Relaxed structures from a DFT study of an interstitial N2 molecule in amorphous In-Zn oxide (In:Zn = 1:5)

They can include metastable forms and reference structures, such as a clean host or a free molecule. Learned potentials proposed many of the starting structures, and made any amorphous part.

A periodic cell (In12N2O78Zn60), relaxed in r2SCAN:
152
Lattice="12.3083 0 0 0 12.3083 0 0 0 12.3083" pbc="T T T"
O 5.582 7.004 0.008
Zn 9.797 8.314 0.015
O 0.428 0.179 0.122
O 2.815 4.91 0.128
Zn 7.494 6.167 0.208
Zn 8.527 10.957 0.235
Zn 6.17 0.011 0.269
O 9.614 5.458 0.372
Zn 6.325 2.87 0.594
Zn 9.254 1.796 0.914
N 0.2 4.055 1.009
O 0.445 6.932 1.026
Zn 3.311 10.144 1.012
Zn 11.23 11.62 1.006
O 3.061 1.43 1.11
N 0.414 2.988 1.124
O 3.197 8.076 1.089
O 4.956 10.985 1.344
O 5.003 4.025 1.354
Zn 3.209 3.333 1.499
In 0.751 8.887 1.623
O 7.894 2.843 1.737
In 2.383 6.182 1.738
Zn 1.418 0.477 1.764
Zn 5.046 7.659 1.75
In 11.095 6.013 1.902
O 9.865 7.82 1.926
Zn 8.676 4.527 1.977
O 10.362 0.74 2.115
O 5.992 1.005 2.079
O 8.363 10.658 2.176
O 7.339 5.882 2.322
O 11.781 10.285 2.381
Zn 6.473 10.511 2.479
O 2.498 11.232 2.541
In 4.204 0.237 2.66
O 2.212 4.386 2.743
O 10.388 4.098 2.763
Zn 5.565 4.989 2.93
Zn 8.014 7.601 2.902
O 6.294 8.588 2.887
Zn 9.933 9.527 2.946
O 4.226 6.413 3.056
Zn 11.204 2.161 3.175
Zn 9.052 12.14 3.235
Zn 6.906 2.18 3.311
O 0.48 0.938 3.444
O 1.567 8.309 3.47
O 12.081 5.85 3.83
Zn 12.02 11.424 4.003
Zn 2.273 10.08 4.119
O 5.789 3.499 4.219
O 8.106 1.05 4.351
Zn 1.397 4.635 4.396
Zn 3.195 7.286 4.41
O 10.187 10.987 4.367
O 5.804 11.118 4.386
O 8.804 8.462 4.502
Zn 10.676 4.691 4.621
O 3.638 0.855 4.716
Zn 5.696 9.1 4.652
Zn 0.414 7.393 4.779
O 3.714 9.095 4.949
O 10.929 2.73 5.022
In 1.599 1.026 5.261
O 1.188 11.196 5.318
Zn 4.618 2.422 5.495
O 2.007 6.201 5.496
Zn 7.166 12.116 5.486
Zn 9.239 2.042 5.556
O 1.519 3.127 5.559
Zn 8.398 7.162 5.8
Zn 4.577 11.754 5.809
Zn 6.331 4.345 5.894
O 11.792 8.639 5.881
O 9.981 5.854 5.971
In 9.825 9.737 5.998
O 7.981 3.353 6.312
O 5.802 1.058 6.46
Zn 12.185 2.832 6.529
O 5.838 8.571 6.501
O 7.184 5.924 6.579
O 4.472 3.994 6.687
O 8.06 10.869 6.664
Zn 2.887 5.167 6.91
Zn 3.83 8.875 6.878
Zn 0.546 10.036 6.876
Zn 11.011 7.226 7.014
O 11.104 10.969 7.239
O 0.883 1.198 7.333
O 9.171 1.221 7.32
O 9.282 8.113 7.426
In 8.961 4.753 7.453
Zn 5.845 6.933 7.502
Zn 7.289 1.917 7.613
Zn 6.585 9.978 7.582
O 4.649 10.936 7.618
O 10.934 3.773 7.695
O 3.72 6.924 7.709
O 2.182 9.395 7.832
Zn 9.376 11.736 7.908
O 0.05 6.783 8.237
Zn 5.022 0.468 8.341
O 1.812 4.262 8.39
Zn 1.818 7.562 8.383
Zn 12.201 12.167 8.429
Zn 12.255 4.873 8.501
Zn 10.23 2.209 8.576
Zn 1.928 2.263 8.602
Zn 4.624 3.61 8.649
O 6.536 3.393 8.798
O 3.814 1.821 8.98
O 6.793 0.5 9.105
Zn 3.353 10.341 9.206
O 7.241 9.394 9.285
O 8.993 5.558 9.384
O 6.356 6.806 9.379
In 8.668 7.732 9.434
O 11.452 1.187 9.634
Zn 4.3 6.799 9.619
O 0.272 10.697 9.623
Zn 7.006 5.001 9.803
O 9.433 11.45 9.801
O 8.903 2.708 9.967
Zn 7.488 11.247 9.99
O 4.122 4.915 10.065
O 4.141 8.727 10.233
Zn 7.013 2.104 10.298
O 1.775 6.956 10.319
Zn 12.059 6.975 10.308
Zn 10.876 10.181 10.302
O 11.99 4.963 10.495
O 10.592 8.173 10.453
In 1.977 4.729 10.559
O 3.111 11.694 10.565
Zn 9.687 0.918 10.722
O 1.752 2.51 10.683
In 10 4.244 11.015
In 6.159 8.648 11.029
Zn 1.269 11.269 11.12
In 3.495 1.346 11.153
Zn 0.033 1.758 11.282
O 8.088 7.791 11.53
Zn 2.668 8.21 11.484
O 5.541 1.625 11.564
O 6.872 4.485 11.653
O 6.773 10.589 11.706
O 10.62 2.422 11.972
Zn 4.857 5.123 11.972
O 8.224 0.564 12.067
O 10.306 10.274 12.243
O 1.672 9.758 12.273

A periodic cell (In12N2O78Zn60), relaxed in HSE06:
152
Lattice="12.3083 0 0 0 12.3083 0 0 0 12.3083" pbc="T T T"
Zn 9.787 8.314 0.007
O 0.423 0.187 0.13
O 2.805 4.913 0.111
Zn 7.479 6.172 0.199
Zn 6.154 0.008 0.268
Zn 8.515 10.964 0.251
O 9.621 5.458 0.359
Zn 6.312 2.869 0.6
Zn 9.254 1.791 0.904
N 0.131 4.033 0.95
Zn 3.311 10.137 1.036
Zn 11.233 11.609 1.009
O 3.064 1.428 1.109
O 0.443 6.92 1.058
O 3.19 8.069 1.097
N 0.469 3.031 1.199
O 4.993 4.028 1.347
O 4.955 10.991 1.356
Zn 3.204 3.337 1.485
In 0.757 8.872 1.63
O 7.892 2.839 1.729
In 2.388 6.171 1.719
Zn 1.42 0.485 1.767
Zn 5.047 7.647 1.752
Zn 8.668 4.527 1.946
In 11.082 6.02 1.913
O 9.861 7.813 1.92
O 10.358 0.741 2.112
O 5.982 1.003 2.09
O 8.356 10.661 2.186
O 7.336 5.888 2.309
O 11.788 10.267 2.373
Zn 6.466 10.511 2.501
O 2.51 11.243 2.549
In 4.196 0.25 2.644
O 2.207 4.393 2.726
O 10.371 4.13 2.76
Zn 5.564 4.981 2.923
Zn 8.005 7.606 2.902
O 6.285 8.587 2.897
Zn 9.932 9.522 2.944
O 4.218 6.402 3.044
Zn 11.197 2.15 3.184
Zn 9.068 12.133 3.244
Zn 6.918 2.172 3.308
O 0.477 0.926 3.452
O 1.566 8.325 3.473
O 12.076 5.85 3.83
Zn 12.03 11.409 3.996
Zn 2.285 10.082 4.122
O 5.807 3.501 4.223
O 8.116 1.045 4.356
Zn 1.407 4.633 4.386
Zn 3.191 7.287 4.391
O 10.199 10.974 4.367
O 5.817 11.111 4.409
O 8.814 8.457 4.502
Zn 10.673 4.699 4.618
O 3.636 0.856 4.708
Zn 5.69 9.105 4.664
Zn 0.424 7.386 4.773
O 10.91 2.737 5.013
O 3.713 9.085 4.956
In 1.604 1.019 5.252
O 1.198 11.198 5.315
Zn 4.627 2.424 5.484
O 1.505 3.107 5.531
O 2.019 6.192 5.485
Zn 7.176 12.116 5.494
Zn 9.229 2.046 5.571
Zn 8.42 7.167 5.816
Zn 4.586 11.766 5.808
Zn 6.339 4.339 5.907
O 11.791 8.632 5.876
O 9.99 5.861 5.981
In 9.831 9.737 5.994
O 7.991 3.363 6.34
O 5.806 1.059 6.462
Zn 12.179 2.812 6.511
O 5.837 8.573 6.511
O 7.189 5.927 6.568
O 4.477 3.989 6.689
O 8.073 10.861 6.664
Zn 2.9 5.174 6.91
Zn 3.827 8.872 6.882
Zn 0.548 10.031 6.86
Zn 11.014 7.243 7.026
O 11.106 10.96 7.237
O 0.888 1.195 7.32
O 9.171 1.223 7.329
In 8.975 4.769 7.446
O 9.287 8.124 7.438
Zn 5.858 6.934 7.499
Zn 7.294 1.92 7.629
Zn 6.595 9.974 7.584
O 4.647 10.943 7.621
O 10.941 3.777 7.679
O 3.718 6.927 7.712
O 2.179 9.398 7.838
Zn 9.383 11.736 7.903
O 0.057 6.781 8.236
Zn 5.033 0.469 8.34
O 1.815 4.26 8.387
Zn 1.822 7.57 8.4
Zn 12.189 12.171 8.433
Zn 12.261 4.87 8.495
Zn 10.22 2.233 8.577
Zn 1.932 2.262 8.593
Zn 4.622 3.601 8.654
O 6.529 3.384 8.812
O 3.811 1.812 8.981
O 6.796 0.495 9.114
Zn 3.359 10.348 9.207
O 7.244 9.388 9.29
O 8.993 5.564 9.367
O 6.355 6.799 9.374
In 8.667 7.731 9.436
O 11.441 1.201 9.622
Zn 4.312 6.799 9.614
O 0.263 10.716 9.642
Zn 7.02 4.994 9.801
O 9.432 11.455 9.798
O 8.906 2.728 9.977
Zn 7.497 11.244 10.005
O 4.113 4.917 10.06
O 4.146 8.73 10.241
Zn 7.006 2.097 10.304
O 1.772 6.954 10.327
Zn 12.051 6.966 10.291
Zn 10.868 10.182 10.306
O 10.585 8.17 10.446
In 1.981 4.729 10.546
O 11.986 4.957 10.482
O 3.104 11.701 10.569
Zn 9.683 0.927 10.713
O 1.761 2.51 10.684
In 10.013 4.242 11.022
In 6.162 8.649 11.021
In 3.489 1.343 11.143
Zn 1.271 11.261 11.139
Zn 0.03 1.752 11.268
O 8.08 7.789 11.518
Zn 2.671 8.212 11.489
O 5.522 1.621 11.569
O 6.86 4.489 11.652
O 6.767 10.58 11.71
O 10.625 2.428 11.97
Zn 4.857 5.125 11.963
O 8.218 0.565 12.058
O 10.289 10.275 12.246
O 5.572 7.022 12.304
O 1.671 9.75 12.294
